Relaxed structures from a DFT study of Tl on Ga's site at the coherent twin boundary on (111) in GaSb (F-43m)

They can include metastable forms and reference structures, such as a clean host or a free molecule. Learned potentials proposed many of the starting structures, and made any amorphous part.

A guest at one site (Ga119Sb120Tl), relaxed in r2SCAN:
240
Lattice="13.009 -7.5107 0 0 15.0215 0 0 0 35.4334" pbc="T T T"
Sb 6.505 -3.756 2.636
Sb 10.841 -3.756 2.638
Sb 0 0 2.638
Sb 4.336 -0.001 2.637
Sb 8.672 0 2.628
Sb 2.167 3.755 2.638
Sb 6.504 3.755 2.636
Sb 10.841 3.756 2.638
Sb 0 7.511 2.636
Sb 4.336 7.511 2.628
Sb 8.673 7.51 2.637
Sb 2.168 11.266 2.638
Ga 8.673 -5.007 3.52
Ga 2.168 -1.251 3.523
Ga 6.507 -1.251 3.514
Ga 10.839 -1.25 3.514
Ga 0 2.503 3.523
Ga 4.336 2.503 3.52
Ga 8.673 2.501 3.514
Ga 2.171 6.261 3.514
Ga 6.502 6.26 3.514
Ga 10.842 6.259 3.523
Ga 0 10.015 3.52
Ga 4.337 10.012 3.514
Sb 8.673 -5.008 6.173
Sb 2.17 -1.253 6.175
Sb 6.51 -1.251 6.165
Sb 10.836 -1.247 6.165
Sb 0 2.506 6.175
Sb 4.335 2.503 6.172
Sb 8.67 2.497 6.165
Sb 2.172 6.263 6.165
Sb 6.498 6.26 6.165
Sb 10.839 6.257 6.175
Sb 0 10.015 6.172
Sb 4.338 10.008 6.165
Ga 4.347 -2.51 7.041
Ga 0 5.019 7.041
Ga 8.662 5.001 7.041
Ga 10.841 -6.259 7.064
Ga 8.675 -2.504 7.06
Ga 2.169 1.252 7.064
Ga 6.503 1.25 7.06
Ga 10.841 1.254 7.06
Ga 4.334 5.007 7.06
Ga 2.169 8.765 7.06
Ga 6.507 8.761 7.06
Ga 0 12.517 7.064
Sb 10.839 -6.259 9.737
Sb 4.356 -2.516 9.707
Sb 8.676 -2.504 9.732
Sb 6.502 1.247 9.733
Sb 2.168 1.251 9.737
Sb 10.838 1.255 9.733
Sb -0.001 5.03 9.707
Sb 4.331 5.007 9.732
Sb 8.652 4.995 9.706
Sb 2.17 8.766 9.733
Sb 6.506 8.758 9.733
Sb -0.001 12.516 9.737
Ga 6.507 -1.255 10.621
Ga 10.84 -1.248 10.621
Ga -0.001 2.531 10.587
Ga 4.336 2.503 10.623
Ga 8.667 2.5 10.621
Ga 10.815 6.244 10.588
Ga 2.167 6.263 10.621
Ga 6.499 6.255 10.621
Ga -0.001 10.012 10.623
Ga 4.34 10.011 10.621
Ga 8.671 10.014 10.623
Ga 2.192 13.754 10.587
Sb 2.304 -1.33 13.222
Sb 0 2.661 13.222
Sb 10.706 6.181 13.222
Sb 8.677 -5.01 13.276
Sb 6.532 -1.261 13.275
Sb 10.836 -1.224 13.275
Sb 4.332 2.5 13.276
Sb 8.651 2.486 13.275
Sb 6.478 6.249 13.275
Sb 2.174 6.287 13.275
Sb 0 10.019 13.276
Sb 4.358 9.997 13.275
Ga 6.512 -3.76 14.164
Ga 10.821 -3.717 14.163
Tl -0.001 0.001 14.167
Ga 4.38 -0.003 14.163
Ga 8.673 0 14.166
Ga 10.817 3.718 14.163
Ga 2.188 3.794 14.163
Ga 6.496 3.751 14.164
Ga 0 7.518 14.164
Ga 4.336 7.511 14.166
Ga 8.629 7.507 14.163
Ga 2.191 11.23 14.163
Sb 6.507 -3.757 16.82
Sb 10.843 -3.755 16.82
Sb 4.336 -0.002 16.82
Sb 8.673 0 16.822
Sb 2.167 3.756 16.82
Sb 6.502 3.754 16.82
Sb 10.839 3.756 16.82
Sb 0 7.513 16.82
Sb 4.336 7.51 16.822
Sb 8.673 7.509 16.82
Sb 2.17 11.267 16.82
Sb 0 0 16.992
Ga 10.817 -6.246 17.746
Ga 4.338 -2.505 17.706
Ga 8.674 -2.505 17.707
Ga 2.19 1.264 17.746
Ga 6.503 1.25 17.707
Ga 10.84 1.253 17.707
Ga 0 5.01 17.706
Ga 4.334 5.006 17.707
Ga 8.67 5.005 17.706
Ga 2.168 8.764 17.707
Ga 6.505 8.761 17.707
Ga 0 12.49 17.746
Sb 10.825 -6.25 20.393
Sb 4.337 -2.504 20.362
Sb 8.671 -2.504 20.363
Sb 2.184 1.261 20.393
Sb 6.505 1.253 20.363
Sb 10.842 1.25 20.363
Sb 0 5.007 20.362
Sb 4.338 5.007 20.363
Sb 8.672 5.007 20.362
Sb 2.167 8.761 20.363
Sb 6.504 8.764 20.363
Sb 0 12.499 20.393
Ga 6.504 -1.251 21.246
Ga 10.839 -1.253 21.246
Ga 8.674 2.503 21.246
Ga 2.169 6.257 21.246
Ga 6.505 6.26 21.246
Ga 4.334 10.013 21.246
Ga 8.659 -5 21.266
Ga 2.17 -1.253 21.251
Ga 0 2.505 21.251
Ga 4.349 2.511 21.266
Ga 10.838 6.257 21.251
Ga 0 9.999 21.266
Sb 8.666 -5.003 23.914
Sb 2.17 -1.253 23.903
Sb 6.504 -1.251 23.9
Sb 10.841 -1.252 23.9
Sb 0 2.505 23.903
Sb 4.343 2.507 23.914
Sb 8.673 2.504 23.9
Sb 2.169 6.258 23.9
Sb 6.505 6.259 23.9
Sb 10.84 6.258 23.904
Sb 0 10.007 23.914
Sb 4.336 10.014 23.9
Ga 6.498 -3.752 24.795
Ga 10.839 -3.755 24.791
Ga 0 0 24.788
Ga 4.337 0 24.791
Ga 8.672 0 24.788
Ga 2.169 3.756 24.791
Ga 6.51 3.758 24.795
Ga 10.84 3.754 24.791
Ga 0 7.504 24.795
Ga 4.336 7.51 24.788
Ga 8.671 7.511 24.791
Ga 2.168 11.264 24.791
Sb 6.502 -3.754 27.464
Sb 10.841 -3.755 27.461
Sb 0 0 27.459
Sb 4.337 0 27.461
Sb 8.673 0 27.46
Sb 2.169 3.756 27.461
Sb 6.507 3.757 27.464
Sb 10.841 3.755 27.461
Sb 0 7.508 27.464
Sb 4.337 7.511 27.46
Sb 8.673 7.511 27.461
Sb 2.169 11.266 27.461
Ga 8.673 -5.006 28.346
Ga 2.169 -1.251 28.347
Ga 10.841 -1.252 28.349
Ga 6.506 -1.25 28.349
Ga 0.001 2.504 28.347
Ga 4.338 2.505 28.346
Ga 8.675 2.503 28.349
Ga 2.17 6.259 28.349
Ga 6.505 6.261 28.349
Ga 10.842 6.26 28.347
Ga 0.001 10.014 28.346
Ga 4.336 10.014 28.349
Sb 8.673 -5.008 30.996
Sb 2.168 -1.252 30.998
Sb 6.504 -1.252 30.999
Sb 10.84 -1.252 30.999
Sb -0.001 2.503 30.998
Sb 4.335 2.503 30.996
Sb 8.672 2.503 30.999
Sb 2.168 6.259 30.999
Sb 6.504 6.259 30.999
Sb 10.84 6.259 30.998
Sb -0.001 10.015 30.996
Sb 4.336 10.014 30.999
Ga 10.841 -6.259 31.88
Ga 4.336 -2.503 31.88
Ga 8.673 -2.504 31.88
Ga 2.168 1.252 31.88
Ga 6.504 1.252 31.88
Ga 10.842 1.252 31.88
Ga 0 5.007 31.88
Ga 4.336 5.006 31.88
Ga 8.673 5.007 31.88
Ga 2.167 8.763 31.88
Ga 6.505 8.763 31.88
Ga 0 12.518 31.88
Sb 10.841 -6.259 34.534
Sb 4.336 -2.504 34.534
Sb 8.673 -2.505 34.532
Sb 2.167 1.251 34.534
Sb 6.503 1.252 34.532
Sb 10.841 1.253 34.532
Sb 0 5.007 34.534
Sb 4.335 5.006 34.532
Sb 8.672 5.007 34.534
Sb 2.167 8.763 34.532
Sb 6.505 8.763 34.532
Sb 0 12.518 34.534
Ga 6.505 -3.755 35.416
Ga 10.841 -3.756 35.417
Ga 0 0 35.418
Ga 4.336 0 35.417
Ga 8.673 0 35.41
Ga 2.168 3.755 35.417
Ga 6.504 3.755 35.416
Ga 10.841 3.756 35.417
Ga 0 7.511 35.416
Ga 4.336 7.511 35.41
Ga 8.673 7.511 35.417
Ga 2.168 11.267 35.417

A guest at one site (Ga119Sb120Tl), relaxed in r2SCAN:
240
Lattice="13.009 -7.5107 0 0 15.0215 0 0 0 35.4334" pbc="T T T"
Sb 6.502 -3.754 2.642
Sb 10.839 -3.756 2.643
Sb 4.336 0.003 2.643
Sb 8.673 0.001 2.645
Sb 2.17 3.755 2.643
Sb 6.507 3.757 2.642
Sb 10.843 3.755 2.643
Sb 0 7.509 2.642
Sb 4.337 7.511 2.645
Sb 8.673 7.513 2.642
Sb 2.166 11.266 2.642
Sb 0 0.001 2.812
Ga 8.67 -5.005 3.529
Ga 10.841 -1.253 3.529
Ga 6.504 -1.25 3.529
Ga 4.34 2.506 3.529
Ga 8.675 2.505 3.529
Ga 2.169 6.258 3.529
Ga 6.507 6.261 3.529
Ga 0.001 10.012 3.529
Ga 4.335 10.016 3.529
Ga 2.192 -1.264 3.567
Ga 0 2.531 3.567
Ga 10.819 6.247 3.567
Sb 8.672 -5.006 6.183
Sb 2.184 -1.26 6.212
Sb 6.505 -1.253 6.183
Sb 10.841 -1.249 6.183
Sb 0 2.523 6.212
Sb 4.336 2.505 6.183
Sb 8.67 2.504 6.183
Sb 2.167 6.262 6.183
Sb 6.503 6.258 6.183
Sb 10.825 6.251 6.213
Sb 0 10.015 6.183
Sb 4.338 10.015 6.183
Ga 10.839 -6.256 7.076
Ga 4.349 -2.51 7.091
Ga 8.675 -2.501 7.071
Ga 2.17 1.254 7.076
Ga 6.505 1.251 7.071
Ga 10.839 1.254 7.071
Ga 0 5.023 7.091
Ga 4.335 5.009 7.071
Ga 8.66 5.001 7.091
Ga 2.17 8.765 7.071
Ga 6.505 8.762 7.071
Ga 0 12.517 7.076
Sb 10.839 -6.257 9.748
Sb 8.673 -2.503 9.744
Sb 2.168 1.253 9.748
Sb 6.503 1.251 9.744
Sb 10.839 1.254 9.744
Sb 4.334 5.008 9.744
Sb 2.168 8.764 9.744
Sb 6.504 8.762 9.744
Sb -0.001 12.517 9.748
Sb 4.341 -2.506 9.757
Sb -0.001 5.015 9.758
Sb 8.666 5.005 9.758
Ga 8.67 -5.006 10.633
Ga 13.007 -5.005 10.633
Ga 2.168 -1.252 10.633
Ga 6.507 -1.251 10.636
Ga 10.836 -1.248 10.636
Ga 4.336 2.505 10.633
Ga 8.67 2.5 10.636
Ga 13.007 2.503 10.633
Ga 2.169 6.263 10.636
Ga 6.499 6.26 10.636
Ga 10.838 6.259 10.633
Ga 4.336 10.011 10.636
Sb 8.672 -5.006 13.283
Sb 2.168 -1.251 13.284
Sb 6.506 -1.25 13.286
Sb 10.839 -1.25 13.286
Sb 0 2.505 13.284
Sb 4.337 2.505 13.283
Sb 8.672 2.503 13.286
Sb 2.17 6.261 13.286
Sb 6.503 6.261 13.286
Sb 10.841 6.26 13.283
Sb 0 10.014 13.283
Sb 4.336 10.013 13.286
Ga 6.503 -3.755 14.166
Ga 10.84 -3.755 14.165
Ga -0.001 0 14.166
Ga 4.336 0.001 14.165
Ga 8.672 0.001 14.171
Ga 2.168 3.756 14.165
Ga 6.504 3.756 14.166
Ga 10.84 3.756 14.165
Ga -0.001 7.511 14.166
Ga 4.336 7.511 14.171
Ga 8.672 7.512 14.165
Ga 2.167 11.266 14.165
Sb 6.504 -3.755 16.819
Sb 10.841 -3.755 16.819
Sb 0 0 16.819
Sb 4.336 0.001 16.819
Sb 8.673 0 16.823
Sb 2.168 3.756 16.819
Sb 6.505 3.756 16.819
Sb 10.841 3.756 16.819
Sb 0 7.511 16.819
Sb 4.336 7.511 16.823
Sb 8.673 7.511 16.819
Sb 2.168 11.266 16.819
Ga 10.84 -6.259 17.702
Ga 4.335 -2.503 17.702
Ga 8.672 -2.504 17.702
Ga 2.168 1.252 17.702
Ga 6.503 1.253 17.702
Ga 10.841 1.252 17.702
Ga -0.001 5.007 17.702
Ga 4.336 5.006 17.702
Ga 8.673 5.007 17.702
Ga 2.167 8.763 17.702
Ga 6.505 8.763 17.702
Ga -0.001 12.518 17.702
Sb 10.841 -6.259 20.356
Sb 4.336 -2.504 20.356
Sb 8.672 -2.505 20.355
Sb 2.169 1.252 20.356
Sb 6.504 1.252 20.355
Sb 10.842 1.251 20.355
Sb 0 5.006 20.356
Sb 4.337 5.006 20.355
Sb 8.673 5.007 20.356
Sb 2.167 8.762 20.355
Sb 6.505 8.763 20.355
Sb 0 12.517 20.356
Ga 8.673 -5.008 21.24
Ga 2.167 -1.252 21.238
Ga 6.504 -1.251 21.236
Ga 10.84 -1.253 21.236
Ga 0 2.502 21.238
Ga 4.336 2.503 21.24
Ga 8.673 2.502 21.236
Ga 2.169 6.258 21.236
Ga 6.504 6.259 21.236
Ga 10.841 6.259 21.238
Ga 0 10.014 21.24
Ga 4.335 10.013 21.236
Sb 8.672 -5.007 23.891
Sb 2.168 -1.252 23.89
Sb 6.505 -1.25 23.887
Sb 10.84 -1.254 23.887
Sb 0.001 2.502 23.89
Sb 4.338 2.503 23.891
Sb 8.675 2.502 23.887
Sb 2.171 6.257 23.887
Sb 6.505 6.26 23.887
Sb 10.842 6.259 23.89
Sb 0.001 10.012 23.891
Sb 4.335 10.013 23.887
Ga 6.5 -3.754 24.771
Ga 10.841 -3.757 24.777
Ga 0 -0.001 24.78
Ga 4.336 -0.001 24.777
Ga 8.673 -0.001 24.778
Ga 2.168 3.754 24.777
Ga 6.509 3.757 24.771
Ga 10.841 3.755 24.777
Ga 0 7.505 24.771
Ga 4.336 7.51 24.778
Ga 8.673 7.509 24.777
Ga 2.168 11.265 24.777
Sb 6.496 -3.75 27.439
Sb 10.842 -3.758 27.448
Sb 4.337 0.001 27.448
Sb 2.171 3.753 27.448
Sb 6.516 3.76 27.44
Sb 10.844 3.754 27.448
Sb 0.002 7.498 27.44
Sb 8.675 7.511 27.448
Sb 2.168 11.265 27.448
Sb 0.002 -0.001 27.452
Sb 8.674 -0.001 27.45
Sb 4.338 7.51 27.45
Ga 8.662 -5 28.318
Ga 2.171 -1.252 28.34
Ga 10.842 -1.255 28.337
Ga 6.505 -1.25 28.337
Ga 0.002 2.503 28.341
Ga 4.351 2.51 28.318
Ga 8.678 2.504 28.337
Ga 2.172 6.256 28.337
Ga 6.509 6.261 28.337
Ga 10.843 6.258 28.34
Ga 0.002 10 28.318
Ga 4.335 10.014 28.337
Sb 8.653 -4.997 30.963
Sb 2.17 -1.253 30.992
Sb 10.84 -1.257 30.989
Sb 6.503 -1.25 30.989
Sb 0.001 2.503 30.993
Sb 4.357 2.514 30.963
Sb 8.678 2.503 30.989
Sb 2.171 6.254 30.989
Sb 6.508 6.261 30.989
Sb 10.841 6.257 30.992
Sb 0.001 9.99 30.963
Sb 4.333 10.014 30.989
Ga 10.817 -6.246 31.838
Ga 2.194 1.265 31.839
Ga 0.001 12.488 31.838
Ga 4.338 -2.505 31.876
Ga 8.669 -2.502 31.873
Ga 10.842 1.246 31.873
Ga 6.51 1.254 31.873
Ga 0.001 5.007 31.876
Ga 4.342 5.009 31.873
Ga 8.673 5.006 31.876
Ga 2.169 8.757 31.873
Ga 6.501 8.764 31.873
Sb 10.704 -6.18 34.476
Sb 4.332 -2.501 34.532
Sb 8.651 -2.486 34.53
Sb 10.836 1.223 34.53
Sb 2.304 1.329 34.476
Sb 6.531 1.261 34.53
Sb 0.001 5.001 34.532
Sb 4.359 5.025 34.53
Sb 8.679 5.01 34.532
Sb 2.173 8.734 34.53
Sb 6.477 8.771 34.53
Sb 0 12.36 34.476
Ga 6.498 -3.752 35.42
Ga 10.818 -3.719 35.419
Tl -0.001 0 35.42
Ga 4.38 0.003 35.419
Ga 8.673 0 35.423
Ga 10.823 3.715 35.419
Ga 2.194 3.791 35.419
Ga 6.513 3.76 35.42
Ga 0.001 7.502 35.42
Ga 4.337 7.511 35.423
Ga 8.629 7.514 35.418
Ga 2.188 11.227 35.418
